Relaxed structures: P4mm PbTiO3(100) on P-4m2 AlInAs2(112) [zincblende (110)]

6 cells of PbTiO3(100) on 2 of AlInAs2(112), with [001] along [11-1]; the film is strained by +0.5% and +0.2% in the plane and −0.1% along its normal. The learned potential PET-MAD placed the film on the substrate, for up to three pairs of terminations. DFT then relaxed up to 6 Å on each side of the interface, with the rest of the substrate held and the rest of the film rigid, and the same atoms of each slab alone.

The interface (22 Al, 44 As, 22 In, 90 O, 30 Pb and 30 Ti atoms), relaxed in r2SCAN+rVV10:
238
Lattice="0 8.3105 0 -11.7091 0 0 0 0 56" pbc="T T F"
As -7.4 1.824 7.575
As -1.545 1.824 7.575
As -7.604 6.201 7.749
As -1.749 6.201 7.749
In -6.275 4.046 8.337
In -0.42 4.046 8.337
Al -6.288 8.14 8.382
Al -0.433 8.14 8.382
In -8.762 1.926 9.853
In -2.907 1.926 9.853
Al -8.781 6.101 9.906
Al -2.927 6.101 9.906
As -10.25 8.08 9.9
As -4.395 8.08 9.9
As -10.227 4.103 10.093
As -4.373 4.103 10.093
As -7.334 6.022 11.941
As -1.48 6.022 11.941
As -7.359 2.053 12.109
As -1.504 2.053 12.109
Al -5.867 4.028 12.071
Al -0.013 4.028 12.071
In -5.879 8.201 12.076
In -0.025 8.201 12.076
As -10.245 3.958 14.035
As -4.391 3.958 14.035
Al -8.782 1.97 14.124
Al -2.927 1.97 14.124
In -8.782 6.125 14.124
In -2.927 6.125 14.124
As -10.245 8.292 14.213
As -4.391 8.292 14.213
As -7.318 1.895 16.113
As -1.464 1.895 16.113
In -5.855 4.063 16.202
In 0 4.063 16.202
Al -5.855 8.218 16.202
Al 0 8.218 16.202
As -7.318 6.23 16.291
As -1.464 6.23 16.291
As -10.245 8.144 18.19
As -4.391 8.144 18.19
In -8.782 2.001 18.279
In -2.927 2.001 18.279
Al -8.782 6.156 18.279
Al -2.927 6.156 18.279
As -10.245 4.168 18.368
As -4.391 4.168 18.368
As -7.318 6.081 20.268
As -1.464 6.081 20.268
As -7.318 2.106 20.446
As -1.464 2.106 20.446
Al -5.855 4.093 20.357
Al 0 4.093 20.357
In -5.855 8.249 20.357
In 0 8.249 20.357
As -10.245 4.019 22.345
As -4.391 4.019 22.345
Al -8.782 2.031 22.434
Al -2.927 2.031 22.434
In -8.782 6.187 22.434
In -2.927 6.187 22.434
As -10.245 0.043 22.524
As -4.391 0.043 22.524
As -7.358 1.949 24.447
As -1.432 1.959 24.387
In -11.662 4.109 24.539
Al -0.004 8.249 24.519
Al -5.884 8.273 24.455
In -5.849 4.099 24.571
As -1.439 6.239 24.592
As -7.321 6.278 24.598
As -4.14 8.161 26.222
In -2.942 2.162 26.506
In -8.94 2.073 26.567
Al -2.861 6.101 26.615
Al -8.823 6.209 26.555
As -10.317 8.167 26.562
As -4.457 4.244 26.817
As -10.294 4.277 26.776
In -5.887 8.116 28.015
As -7.17 1.93 28.465
As -7.357 6.098 28.542
In -0.367 8.203 28.539
As -1.558 2.188 28.653
As -1.613 5.931 28.717
Al -6.07 4.043 28.79
Al -11.508 3.99 28.994
O -10.39 2.686 29.547
O -11.144 5.015 30.468
O -10.651 8.161 30.536
O -6.26 3.882 30.614
O -4.686 6.187 30.819
Ti -10.451 1.712 30.99
O -4.518 1.865 30.974
Ti -6.678 2.04 30.982
Ti -2.702 2.154 30.976
Ti -2.893 6.435 30.978
Ti -6.598 6.5 31.044
O -2.591 8.171 31.035
O -2.669 3.966 31.146
O -6.56 8.255 31.069
Ti -10.242 6.412 31.156
O -8.476 1.947 31.312
O -8.497 6.071 31.278
O -0.593 2.021 31.368
Pb -4.618 4.244 32.642
Pb -0.786 4.214 32.721
O -2.511 6.067 32.814
Pb -4.558 0.314 32.894
O -6.483 5.965 32.893
O -10.64 6.21 32.906
Pb -0.819 0.265 32.982
O -10.38 1.799 33.02
O -2.671 1.845 33.001
O -6.418 1.975 32.968
Pb -8.423 4.361 33.078
Pb -8.434 0.284 33.154
O -10.409 3.988 34.835
O -2.596 4.007 34.815
O -8.498 6.009 34.797
O -6.518 8.101 34.849
O -8.436 1.88 34.899
O -4.571 1.912 34.949
O -0.683 1.894 34.886
Ti -10.459 2.206 34.867
Ti -6.486 2.235 34.907
Ti -2.637 2.236 34.897
O -6.565 4.015 34.888
O -4.562 6.021 34.87
O -0.681 6.046 34.95
Ti -6.453 6.315 34.868
Ti -2.607 6.311 34.85
Ti -10.482 6.352 34.907
O -2.631 8.09 34.873
O -10.406 8.123 34.954
Pb -8.473 0.275 36.822
Pb -4.57 0.275 36.822
Pb -0.667 0.275 36.822
O -10.425 1.875 36.822
O -6.522 1.875 36.822
O -2.619 1.875 36.822
Pb -8.473 4.43 36.822
Pb -4.57 4.43 36.822
Pb -0.667 4.43 36.822
O -10.425 6.03 36.822
O -6.522 6.03 36.822
O -2.619 6.03 36.822
O -8.473 1.876 38.769
O -4.57 1.876 38.769
O -0.667 1.876 38.769
Ti -10.425 2.198 38.769
Ti -6.522 2.198 38.769
Ti -2.619 2.198 38.769
O -10.425 3.981 38.769
O -6.522 3.981 38.769
O -2.619 3.981 38.769
O -8.473 6.031 38.769
O -4.57 6.031 38.769
O -0.667 6.031 38.769
Ti -10.425 6.353 38.769
Ti -6.522 6.353 38.769
Ti -2.619 6.353 38.769
O -10.425 8.136 38.769
O -6.522 8.136 38.769
O -2.619 8.136 38.769
Pb -8.473 0.275 40.715
Pb -4.57 0.275 40.715
Pb -0.667 0.275 40.715
O -10.425 1.875 40.715
O -6.522 1.875 40.715
O -2.619 1.875 40.715
Pb -8.473 4.43 40.715
Pb -4.57 4.43 40.715
Pb -0.667 4.43 40.715
O -10.425 6.03 40.715
O -6.522 6.03 40.715
O -2.619 6.03 40.715
O -8.473 1.876 42.661
O -4.57 1.876 42.661
O -0.667 1.876 42.661
Ti -10.425 2.198 42.661
Ti -6.522 2.198 42.661
Ti -2.619 2.198 42.661
O -10.425 3.981 42.661
O -6.522 3.981 42.661
O -2.619 3.981 42.661
O -8.473 6.031 42.661
O -4.57 6.031 42.661
O -0.667 6.031 42.661
Ti -10.425 6.353 42.661
Ti -6.522 6.353 42.661
Ti -2.619 6.353 42.661
O -10.425 8.136 42.661
O -6.522 8.136 42.661
O -2.619 8.136 42.661
Pb -8.466 0.302 44.566
Pb -4.563 0.302 44.566
Pb -0.659 0.302 44.566
O -10.428 1.857 44.59
O -6.525 1.857 44.59
O -2.622 1.857 44.59
Pb -8.466 4.457 44.566
Pb -4.563 4.457 44.566
Pb -0.659 4.457 44.566
O -10.428 6.013 44.59
O -6.525 6.013 44.59
O -2.622 6.013 44.59
O -8.476 1.842 46.556
O -4.572 1.842 46.556
O -0.669 1.842 46.556
Ti -10.421 2.214 46.589
Ti -6.518 2.214 46.589
Ti -2.615 2.214 46.589
O -10.431 3.987 46.577
O -6.528 3.987 46.577
O -2.625 3.987 46.577
O -8.476 5.997 46.556
O -4.572 5.997 46.556
O -0.669 5.997 46.556
Ti -10.421 6.369 46.589
Ti -6.518 6.369 46.589
Ti -2.615 6.369 46.589
O -10.431 8.142 46.577
O -6.528 8.142 46.577
O -2.625 8.142 46.577
Pb -8.464 0.461 48.42
Pb -4.561 0.461 48.42
Pb -0.658 0.461 48.42
O -10.427 1.835 48.432
O -6.524 1.835 48.432
O -2.621 1.835 48.432
Pb -8.464 4.617 48.42
Pb -4.561 4.617 48.42
Pb -0.658 4.617 48.42
O -10.427 5.99 48.432
O -6.524 5.99 48.432
O -2.621 5.99 48.432

The strained slab of P4mm PbTiO3(100) alone (90 O, 30 Pb and 30 Ti atoms), relaxed in r2SCAN+rVV10:
150
Lattice="0 8.3105 0 -11.7091 0 0 0 0 30.72" pbc="T T F"
O -8.47 6.056 6.594
O -4.568 6.057 6.595
O -0.664 6.058 6.595
O -8.464 1.881 6.732
O -4.56 1.881 6.736
O -0.658 1.88 6.732
O -10.42 8.169 6.695
O -6.514 8.169 6.696
O -2.614 8.168 6.697
O -10.418 3.859 6.785
O -6.516 3.859 6.785
O -2.612 3.86 6.785
Ti -10.426 6.426 6.806
Ti -6.523 6.426 6.806
Ti -2.619 6.425 6.806
Ti -10.449 2.058 6.876
Ti -6.548 2.058 6.875
Ti -2.641 2.059 6.875
Pb -8.481 4.309 8.272
Pb -4.578 4.307 8.27
Pb -0.674 4.31 8.273
O -10.421 6.125 8.597
O -6.519 6.125 8.597
O -2.615 6.125 8.598
Pb -8.482 0.175 8.715
Pb -4.579 0.177 8.709
Pb -0.676 0.176 8.714
O -10.425 1.836 8.693
O -6.522 1.836 8.692
O -2.617 1.836 8.693
O -8.475 1.864 10.611
O -4.572 1.864 10.61
O -0.668 1.864 10.612
Ti -10.428 2.235 10.645
Ti -6.524 2.235 10.645
Ti -2.622 2.235 10.645
O -10.426 3.987 10.616
O -6.524 3.987 10.616
O -2.62 3.987 10.617
O -8.475 6.044 10.612
O -4.572 6.044 10.613
O -0.668 6.044 10.612
Ti -10.425 6.306 10.618
Ti -6.521 6.306 10.618
Ti -2.619 6.306 10.618
O -10.425 8.092 10.6
O -6.523 8.092 10.6
O -2.619 8.092 10.6
Pb -8.474 0.269 12.544
Pb -4.571 0.269 12.544
Pb -0.668 0.269 12.544
O -10.425 1.869 12.544
O -6.522 1.869 12.544
O -2.619 1.869 12.544
Pb -8.474 4.425 12.544
Pb -4.571 4.425 12.544
Pb -0.668 4.425 12.544
O -10.425 6.024 12.544
O -6.522 6.024 12.544
O -2.619 6.024 12.544
O -8.474 1.871 14.49
O -4.571 1.871 14.49
O -0.668 1.871 14.49
Ti -10.425 2.193 14.49
Ti -6.522 2.193 14.49
Ti -2.619 2.193 14.49
O -10.425 3.976 14.49
O -6.522 3.976 14.49
O -2.619 3.976 14.49
O -8.474 6.026 14.49
O -4.571 6.026 14.49
O -0.668 6.026 14.49
Ti -10.425 6.348 14.49
Ti -6.522 6.348 14.49
Ti -2.619 6.348 14.49
O -10.425 8.131 14.49
O -6.522 8.131 14.49
O -2.619 8.131 14.49
Pb -8.474 0.269 16.436
Pb -4.571 0.269 16.436
Pb -0.668 0.269 16.436
O -10.425 1.869 16.436
O -6.522 1.869 16.436
O -2.619 1.869 16.436
Pb -8.474 4.425 16.436
Pb -4.571 4.425 16.436
Pb -0.668 4.425 16.436
O -10.425 6.024 16.436
O -6.522 6.024 16.436
O -2.619 6.024 16.436
O -8.474 1.871 18.383
O -4.571 1.871 18.383
O -0.668 1.871 18.383
Ti -10.425 2.193 18.383
Ti -6.522 2.193 18.383
Ti -2.619 2.193 18.383
O -10.425 3.976 18.383
O -6.522 3.976 18.383
O -2.619 3.976 18.383
O -8.474 6.026 18.383
O -4.571 6.026 18.383
O -0.668 6.026 18.383
Ti -10.425 6.348 18.383
Ti -6.522 6.348 18.383
Ti -2.619 6.348 18.383
O -10.425 8.131 18.383
O -6.522 8.131 18.383
O -2.619 8.131 18.383
Pb -8.466 0.297 20.287
Pb -4.563 0.297 20.287
Pb -0.66 0.297 20.287
O -10.429 1.852 20.311
O -6.526 1.852 20.311
O -2.623 1.852 20.311
Pb -8.466 4.452 20.287
Pb -4.563 4.452 20.287
Pb -0.66 4.452 20.287
O -10.429 6.007 20.311
O -6.526 6.007 20.311
O -2.623 6.007 20.311
O -8.476 1.836 22.278
O -4.573 1.836 22.278
O -0.67 1.836 22.278
Ti -10.421 2.208 22.311
Ti -6.518 2.208 22.311
Ti -2.615 2.208 22.311
O -10.431 3.982 22.299
O -6.528 3.982 22.299
O -2.625 3.982 22.299
O -8.476 5.992 22.278
O -4.573 5.992 22.278
O -0.67 5.992 22.278
Ti -10.421 6.364 22.311
Ti -6.518 6.364 22.311
Ti -2.615 6.364 22.311
O -10.431 8.137 22.299
O -6.528 8.137 22.299
O -2.625 8.137 22.299
Pb -8.464 0.456 24.141
Pb -4.561 0.456 24.141
Pb -0.658 0.456 24.141
Pb -8.464 4.611 24.141
Pb -4.561 4.611 24.141
Pb -0.658 4.611 24.141
O -10.428 1.83 24.154
O -6.524 1.83 24.154
O -2.621 1.83 24.154
O -10.428 5.985 24.154
O -6.524 5.985 24.154
O -2.621 5.985 24.154

The interface (22 Al, 44 As, 22 In, 90 O, 30 Pb and 30 Ti atoms), relaxed in r2SCAN+rVV10:
238
Lattice="0 8.3105 0 -11.7091 0 0 0 0 56" pbc="T T F"
As -7.4 1.824 7.268
As -1.545 1.824 7.268
As -7.604 6.201 7.442
As -1.749 6.201 7.442
In -6.275 4.046 8.03
In -0.42 4.046 8.03
Al -6.288 8.14 8.074
Al -0.433 8.14 8.074
In -8.762 1.926 9.546
In -2.907 1.926 9.546
Al -8.781 6.101 9.599
Al -2.927 6.101 9.599
As -10.25 8.08 9.592
As -4.395 8.08 9.592
As -10.227 4.103 9.786
As -4.373 4.103 9.786
As -7.334 6.022 11.633
As -1.48 6.022 11.633
As -7.359 2.053 11.802
As -1.504 2.053 11.802
Al -5.867 4.028 11.763
Al -0.013 4.028 11.763
In -5.879 8.201 11.769
In -0.025 8.201 11.769
As -10.245 3.958 13.728
As -4.391 3.958 13.728
Al -8.782 1.97 13.817
Al -2.927 1.97 13.817
In -8.782 6.125 13.817
In -2.927 6.125 13.817
As -10.245 8.292 13.906
As -4.391 8.292 13.906
As -7.318 1.895 15.805
As -1.464 1.895 15.805
In -5.855 4.063 15.894
In 0 4.063 15.894
Al -5.855 8.218 15.894
Al 0 8.218 15.894
As -7.318 6.23 15.983
As -1.464 6.23 15.983
As -10.245 8.144 17.883
As -4.391 8.144 17.883
In -8.782 2.001 17.972
In -2.927 2.001 17.972
Al -8.782 6.156 17.972
Al -2.927 6.156 17.972
As -10.245 4.168 18.061
As -4.391 4.168 18.061
Al -5.855 4.093 20.049
Al 0 4.093 20.049
As -7.318 6.081 19.96
As -1.464 6.081 19.96
In -5.855 8.249 20.049
In 0 8.249 20.049
As -7.318 2.106 20.139
As -1.464 2.106 20.139
As -10.245 4.019 22.038
As -4.391 4.019 22.038
Al -8.782 2.031 22.127
Al -2.927 2.031 22.127
In -8.782 6.187 22.127
In -2.927 6.187 22.127
As -10.245 0.043 22.216
As -4.391 0.043 22.216
As -7.283 1.94 24.076
As -1.51 1.93 24.144
In -5.83 4.113 24.241
In -0.049 4.109 24.158
Al -0.016 8.269 24.164
As -7.281 6.292 24.265
As -1.495 6.295 24.305
Al -5.809 8.272 24.273
As -10.194 8.177 26.112
In -8.723 2.026 26.236
In -3.038 2.015 26.299
As -10.166 4.219 26.264
Al -8.706 6.209 26.265
Al -2.995 6.222 26.288
As -4.42 4.226 26.449
As -4.518 8.166 26.433
Al -0.352 4.17 27.721
In -0.369 8.303 27.856
As -7.418 2.234 28.438
As -7.535 5.982 28.385
As -1.655 6.108 28.375
As -1.532 2.216 28.495
Al -5.887 4.143 28.493
In -6.279 8.247 28.619
O -5.101 4.131 30.047
Pb -3.873 5.835 30.88
O -6.038 0.303 31.022
Pb -4.248 2.024 31.152
O -1.906 0.22 31.27
O -9.941 0.316 31.275
Pb -0.281 1.85 31.293
Pb -8.121 1.966 31.317
O -10.032 4.549 31.288
O -2.027 4.49 31.265
Pb -0.295 6.027 31.306
Pb -8.386 6.212 31.258
O -5.928 2.541 32.792
O -6.031 6.383 32.837
Ti -6.028 8.171 32.892
O -7.936 4.474 32.986
O -4.099 4.539 32.951
Ti -2.184 8.294 33.038
Ti -10 0.041 33.115
O -7.921 0.271 33.114
O -4.123 0.266 33.063
O -2.178 2.339 33.08
Ti -9.983 4.143 33.111
Ti -2.174 4.136 33.107
O -9.934 2.35 33.175
Ti -6.041 4.303 33.236
O -0.195 4.439 33.235
O -9.966 6.537 33.206
O -2.079 6.495 33.169
O -0.171 0.341 33.266
O -6.012 0.283 35.022
Pb -4.117 1.825 35.033
O -6.014 4.433 35.036
O -9.862 0.336 35.111
O -2.184 0.326 35.098
Pb -7.953 1.832 35.05
Pb -0.218 1.915 35.104
O -9.873 4.516 35.083
O -2.201 4.491 35.078
Pb -8.119 6.143 35.112
Pb -3.966 6.141 35.087
Pb -0.206 6.086 35.057
O -7.983 0.32 37.006
O -4.08 0.32 37.006
O -0.177 0.32 37.006
O -9.935 2.37 37.006
O -6.032 2.37 37.006
O -2.129 2.37 37.006
Ti -9.935 4.153 37.006
Ti -6.032 4.153 37.006
Ti -2.129 4.153 37.006
O -7.983 4.475 37.006
O -4.08 4.475 37.006
O -0.177 4.475 37.006
O -9.935 6.525 37.006
O -6.032 6.525 37.006
O -2.129 6.525 37.006
Ti -9.935 8.309 37.006
Ti -6.032 8.309 37.006
Ti -2.129 8.309 37.006
O -9.935 0.322 38.952
O -6.032 0.322 38.952
O -2.129 0.322 38.952
Pb -7.983 1.921 38.952
Pb -4.08 1.921 38.952
Pb -0.177 1.921 38.952
O -9.935 4.477 38.952
O -6.032 4.477 38.952
O -2.129 4.477 38.952
Pb -7.983 6.077 38.952
Pb -4.08 6.077 38.952
Pb -0.177 6.077 38.952
O -7.983 0.32 40.899
O -4.08 0.32 40.899
O -0.177 0.32 40.899
O -9.935 2.37 40.899
O -6.032 2.37 40.899
O -2.129 2.37 40.899
Ti -9.935 4.153 40.899
Ti -6.032 4.153 40.899
Ti -2.129 4.153 40.899
O -7.983 4.475 40.899
O -4.08 4.475 40.899
O -0.177 4.475 40.899
O -9.935 6.525 40.899
O -6.032 6.525 40.899
O -2.129 6.525 40.899
Ti -9.935 8.309 40.899
Ti -6.032 8.309 40.899
Ti -2.129 8.309 40.899
O -9.935 0.322 42.845
O -6.032 0.322 42.845
O -2.129 0.322 42.845
Pb -7.983 1.921 42.845
Pb -4.08 1.921 42.845
Pb -0.177 1.921 42.845
O -9.935 4.477 42.845
O -6.032 4.477 42.845
O -2.129 4.477 42.845
Pb -7.983 6.077 42.845
Pb -4.08 6.077 42.845
Pb -0.177 6.077 42.845
O -7.982 0.324 44.776
O -4.079 0.324 44.776
O -0.176 0.324 44.776
O -9.937 2.387 44.773
O -6.034 2.387 44.773
O -2.13 2.387 44.773
Ti -9.941 4.148 44.754
Ti -6.039 4.148 44.754
Ti -2.135 4.148 44.754
O -7.982 4.479 44.776
O -4.079 4.479 44.776
O -0.176 4.479 44.776
O -9.937 6.542 44.773
O -6.034 6.542 44.773
O -2.13 6.542 44.773
Ti -9.941 8.304 44.754
Ti -6.039 8.304 44.754
Ti -2.135 8.304 44.754
O -9.935 0.291 46.735
O -6.032 0.291 46.735
O -2.129 0.291 46.735
O -9.935 4.447 46.735
O -6.032 4.447 46.735
O -2.129 4.447 46.735
Pb -7.983 1.983 46.882
Pb -4.08 1.983 46.882
Pb -0.177 1.983 46.882
Pb -7.983 6.138 46.882
Pb -4.08 6.138 46.882
Pb -0.177 6.138 46.882
Ti -9.937 0.003 48.541
Ti -6.034 0.003 48.541
Ti -2.131 0.003 48.541
Ti -9.937 4.158 48.541
Ti -6.034 4.158 48.541
Ti -2.131 4.158 48.541
O -9.934 2.393 48.616
O -6.031 2.393 48.616
O -2.128 2.393 48.616
O -9.934 6.548 48.616
O -6.031 6.548 48.616
O -2.128 6.548 48.616
O -7.98 0.284 48.73
O -4.077 0.284 48.73
O -0.174 0.284 48.73
O -7.98 4.439 48.73
O -4.077 4.439 48.73
O -0.174 4.439 48.73

The strained slab of P4mm PbTiO3(100) alone (90 O, 30 Pb and 30 Ti atoms), relaxed in r2SCAN+rVV10:
150
Lattice="0 8.3105 0 -11.7091 0 0 0 0 30.72" pbc="T T F"
O -9.94 0.346 6.615
O -6.037 0.346 6.615
O -2.133 0.345 6.615
Pb -7.988 1.73 6.632
Pb -4.085 1.73 6.632
Pb -0.183 1.73 6.632
O -9.939 4.5 6.614
O -6.036 4.5 6.614
O -2.133 4.501 6.615
Pb -7.986 5.886 6.632
Pb -4.082 5.885 6.632
Pb -0.179 5.885 6.632
O -7.988 0.345 8.496
O -4.085 0.344 8.496
O -0.182 0.345 8.496
O -9.938 2.352 8.462
O -6.035 2.353 8.461
O -2.134 2.352 8.462
Ti -9.938 4.133 8.458
Ti -6.035 4.134 8.457
Ti -2.132 4.134 8.459
O -7.987 4.5 8.496
O -4.084 4.501 8.496
O -0.181 4.5 8.496
O -9.94 6.508 8.462
O -6.037 6.508 8.463
O -2.134 6.508 8.462
Ti -9.939 8.289 8.458
Ti -6.036 8.289 8.458
Ti -2.133 8.289 8.458
O -9.939 0.328 10.456
O -6.036 0.328 10.456
O -2.133 0.328 10.455
Pb -7.987 1.894 10.482
Pb -4.084 1.894 10.482
Pb -0.181 1.894 10.482
O -9.939 4.483 10.455
O -6.035 4.483 10.456
O -2.133 4.483 10.455
Pb -7.986 6.049 10.482
Pb -4.084 6.049 10.482
Pb -0.18 6.049 10.482
O -7.987 0.314 12.385
O -4.084 0.314 12.385
O -0.181 0.314 12.385
O -9.938 2.364 12.385
O -6.035 2.364 12.385
O -2.132 2.364 12.385
Ti -9.938 4.147 12.385
Ti -6.035 4.147 12.385
Ti -2.132 4.147 12.385
O -7.987 4.469 12.385
O -4.084 4.469 12.385
O -0.181 4.469 12.385
O -9.938 6.519 12.385
O -6.035 6.519 12.385
O -2.132 6.519 12.385
Ti -9.938 8.302 12.385
Ti -6.035 8.302 12.385
Ti -2.132 8.302 12.385
O -9.938 0.315 14.331
O -6.035 0.315 14.331
O -2.132 0.315 14.331
Pb -7.987 1.915 14.331
Pb -4.084 1.915 14.331
Pb -0.181 1.915 14.331
O -9.938 4.47 14.331
O -6.035 4.47 14.331
O -2.132 4.47 14.331
Pb -7.987 6.07 14.331
Pb -4.084 6.07 14.331
Pb -0.181 6.07 14.331
O -7.987 0.314 16.278
O -4.084 0.314 16.278
O -0.181 0.314 16.278
O -9.938 2.364 16.278
O -6.035 2.364 16.278
O -2.132 2.364 16.278
Ti -9.938 4.147 16.278
Ti -6.035 4.147 16.278
Ti -2.132 4.147 16.278
O -7.987 4.469 16.278
O -4.084 4.469 16.278
O -0.181 4.469 16.278
O -9.938 6.519 16.278
O -6.035 6.519 16.278
O -2.132 6.519 16.278
Ti -9.938 8.302 16.278
Ti -6.035 8.302 16.278
Ti -2.132 8.302 16.278
O -9.938 0.315 18.224
O -6.035 0.315 18.224
O -2.132 0.315 18.224
Pb -7.987 1.915 18.224
Pb -4.084 1.915 18.224
Pb -0.181 1.915 18.224
O -9.938 4.47 18.224
O -6.035 4.47 18.224
O -2.132 4.47 18.224
Pb -7.987 6.07 18.224
Pb -4.084 6.07 18.224
Pb -0.181 6.07 18.224
Ti -9.945 4.142 20.133
Ti -6.042 4.142 20.133
Ti -2.139 4.142 20.133
Ti -9.945 8.297 20.133
Ti -6.042 8.297 20.133
Ti -2.139 8.297 20.133
O -7.986 0.318 20.155
O -4.083 0.318 20.155
O -0.18 0.318 20.155
O -9.94 2.38 20.152
O -6.037 2.38 20.152
O -2.134 2.38 20.152
O -7.986 4.473 20.155
O -4.083 4.473 20.155
O -0.18 4.473 20.155
O -9.94 6.535 20.152
O -6.037 6.535 20.152
O -2.134 6.535 20.152
O -9.938 0.285 22.114
O -6.035 0.285 22.114
O -2.132 0.285 22.114
O -9.938 4.44 22.114
O -6.035 4.44 22.114
O -2.132 4.44 22.114
Pb -7.987 1.976 22.261
Pb -4.084 1.976 22.261
Pb -0.181 1.976 22.261
Pb -7.987 6.131 22.261
Pb -4.084 6.131 22.261
Pb -0.181 6.131 22.261
Ti -9.941 4.151 23.92
Ti -6.037 4.151 23.92
Ti -2.134 4.151 23.92
Ti -9.941 8.307 23.92
Ti -6.037 8.307 23.92
Ti -2.134 8.307 23.92
O -9.938 2.387 23.995
O -6.035 2.387 23.995
O -2.132 2.387 23.995
O -9.938 6.542 23.995
O -6.035 6.542 23.995
O -2.132 6.542 23.995
O -7.984 0.278 24.108
O -4.081 0.278 24.108
O -0.178 0.278 24.108
O -7.984 4.433 24.108
O -4.081 4.433 24.108
O -0.178 4.433 24.108
